Relaxed surfaces of CdCo3N (Pm-3m)

Miller indices refer to the conventional cell with roughly a = 3.8 Å. A slab's termination, or an adsorbate's site, needn't be the most stable one. Unless it was free, the lattice is the bulk crystal's, which may come from another functional.

A (100) slab (2 Cd, 6 Co and 2 N atoms, net moment 9.6 μB), relaxed in r2SCAN with the first 5 atoms held:
10
Lattice="3.8216 0 0 0 3.8216 0 0 0 20.1124" pbc="T T F"
Cd 0 0 9.101
Co 1.911 1.911 9.101
Co 1.911 0 11.012
Co 0 1.911 11.012
N 1.911 1.911 11.012
Co 1.911 0 7.213
Co 0 1.911 7.213
N 1.911 1.911 7.157
Co 1.911 1.911 12.845
Cd 0 0 13.281

A (100) slab (2 Cd, 6 Co and 2 N atoms, net moment 9.6 μB), relaxed in r2SCAN with the first 5 atoms held:
10
Lattice="3.8216 0 0 0 3.8216 0 0 0 20.1124" pbc="T T F"
N 1.911 1.911 5.907
Co 1.911 0 5.963
Co 0 1.911 5.963
Cd 0 0 7.851
Co 1.911 1.911 7.851
N 1.911 1.911 9.733
Co 1.911 0 9.874
Co 0 1.911 9.874
Co 1.911 1.911 11.569
Cd 0 0 12.067

A (100) slab with H added as an adsorbate (4 Cd, 12 Co, 1 H and 4 N atoms, net moment 19.2 μB), relaxed in r2SCAN with the first 10 atoms held:
21
Lattice="3.8216 3.8216 0 -3.8216 3.8216 0 0 0 20.1124" pbc="T T F"
N -1.911 1.911 5.907
N 1.911 1.911 5.907
Co 0 1.911 5.963
Co -1.911 3.822 5.963
Co 1.911 3.822 5.963
Co 0 5.732 5.963
Cd 0 0 7.851
Co -1.911 1.911 7.851
Co 1.911 1.911 7.851
Cd 0 3.822 7.851
N -1.911 1.935 9.749
Co 0.028 1.89 9.823
N 1.928 1.933 9.77
Co 1.891 3.844 9.794
Co -1.907 3.851 9.84
Co 0.018 5.746 9.819
Co -1.699 2.075 11.616
Co -1.925 5.658 11.661
Cd 0.112 3.92 12.07
Cd -0.04 7.595 12.088
H -1.37 5.921 13.074

A (100) slab (4 Cd, 12 Co and 4 N atoms, net moment 19.3 μB), relaxed in r2SCAN with the first 10 atoms held:
20
Lattice="3.8216 3.8216 0 -3.8216 3.8216 0 0 0 20.1124" pbc="T T F"
N -1.911 1.911 5.907
N 1.911 1.911 5.907
Co 0 1.911 5.963
Co -1.911 3.822 5.963
Co 1.911 3.822 5.963
Co 0 5.732 5.963
Cd 0 0 7.851
Co -1.911 1.911 7.851
Co 1.911 1.911 7.851
Cd 0 3.822 7.851
Co 1.911 3.822 9.665
N -1.911 1.911 9.755
N 1.911 1.911 9.755
Co -1.911 3.822 9.805
Co 0 1.911 9.896
Co 0 5.732 9.896
Co 1.911 2.484 11.588
Co 1.911 5.159 11.588
Cd -3.445 3.822 12.089
Cd -0.376 3.822 12.089
